Relaxed structures: Pnma SrZnO2(001) on P42/mnm MnF2(101)

3 cells of SrZnO2(001) on 2 of MnF2(101), with [100] along [10-1]; the film is strained by +1.0% and −3.3% in the plane and +1.0% along its normal. The learned potential PET-MAD placed the film on the substrate, for up to three pairs of terminations. DFT then relaxed up to 6 Å on each side of the interface, with the rest of the substrate held and the rest of the film rigid, and the same atoms of each slab alone.

The strained slab of Pnma SrZnO2(001) alone (48 O, 24 Sr and 24 Zn atoms), relaxed in r2SCAN+rVV10:
96
Lattice="0 5.8483 0 -9.6708 0 0 0 0 34.56" pbc="T T F"
O -8.138 5.703 6.511
O -4.914 5.702 6.511
O -1.691 5.702 6.511
Zn -6.526 5.133 7.251
Zn -3.302 5.133 7.25
Zn -0.079 5.133 7.251
Sr -8.138 2.052 7.506
Sr -4.914 2.052 7.506
Sr -1.691 2.052 7.506
O -6.526 3.649 8.551
O -3.303 3.649 8.551
O -0.079 3.649 8.551
O -6.526 0.819 8.917
O -3.303 0.819 8.916
O -0.079 0.819 8.917
Sr -8.138 5.121 10.045
Sr -4.914 5.121 10.045
Sr -1.691 5.121 10.045
Zn -6.526 2.293 10.144
Zn -3.302 2.293 10.144
Zn -0.079 2.293 10.144
O -8.138 2.753 11.141
O -4.914 2.753 11.14
O -1.69 2.753 11.141
O -6.526 5.541 12.014
O -3.303 5.541 12.014
O -0.079 5.541 12.014
Zn -8.138 0.043 13.069
Zn -4.914 0.043 13.069
Zn -1.691 0.043 13.069
Sr -6.526 3.043 13.055
Sr -3.302 3.043 13.055
Sr -0.079 3.043 13.055
O -8.137 1.527 14.328
O -4.914 1.527 14.328
O -1.69 1.527 14.328
O -8.138 4.451 14.518
O -4.914 4.451 14.518
O -1.69 4.451 14.518
Sr -6.526 0.118 15.79
Sr -3.302 0.118 15.79
Sr -0.079 0.118 15.79
Zn -8.138 2.968 15.776
Zn -4.914 2.968 15.776
Zn -1.691 2.968 15.776
O -6.526 2.616 16.831
O -3.303 2.616 16.831
O -0.079 2.616 16.831
O -8.138 5.679 17.727
O -4.914 5.679 17.727
O -1.691 5.679 17.727
Sr -8.137 2.33 18.769
Sr -4.914 2.33 18.769
Sr -1.69 2.33 18.769
Zn -6.526 5.329 18.783
Zn -3.302 5.329 18.783
Zn -0.079 5.329 18.783
O -6.526 3.845 20.041
O -3.302 3.845 20.041
O -0.079 3.845 20.041
O -6.526 0.921 20.231
O -3.302 0.921 20.231
O -0.078 0.921 20.231
Zn -6.526 2.405 21.489
Zn -3.303 2.405 21.489
Zn -0.079 2.405 21.489
Sr -8.137 5.254 21.504
Sr -4.914 5.254 21.504
Sr -1.69 5.254 21.504
O -8.138 2.755 22.545
O -4.914 2.755 22.545
O -1.691 2.755 22.545
O -6.525 5.552 23.413
O -3.302 5.552 23.413
O -0.078 5.552 23.413
Zn -8.137 0.145 24.421
Zn -4.913 0.145 24.421
Zn -1.69 0.145 24.421
Sr -6.526 3.171 24.523
Sr -3.302 3.171 24.523
Sr -0.079 3.171 24.523
O -8.139 1.624 25.639
O -4.916 1.624 25.639
O -1.692 1.624 25.639
O -8.139 4.641 26.003
O -4.915 4.641 26.003
O -1.692 4.641 26.003
Sr -6.527 0.398 27.052
Sr -3.303 0.398 27.052
Sr -0.079 0.398 27.052
Zn -8.137 3.169 27.31
Zn -4.913 3.169 27.31
Zn -1.69 3.169 27.31
O -6.526 2.614 28.046
O -3.303 2.614 28.046
O -0.079 2.614 28.046
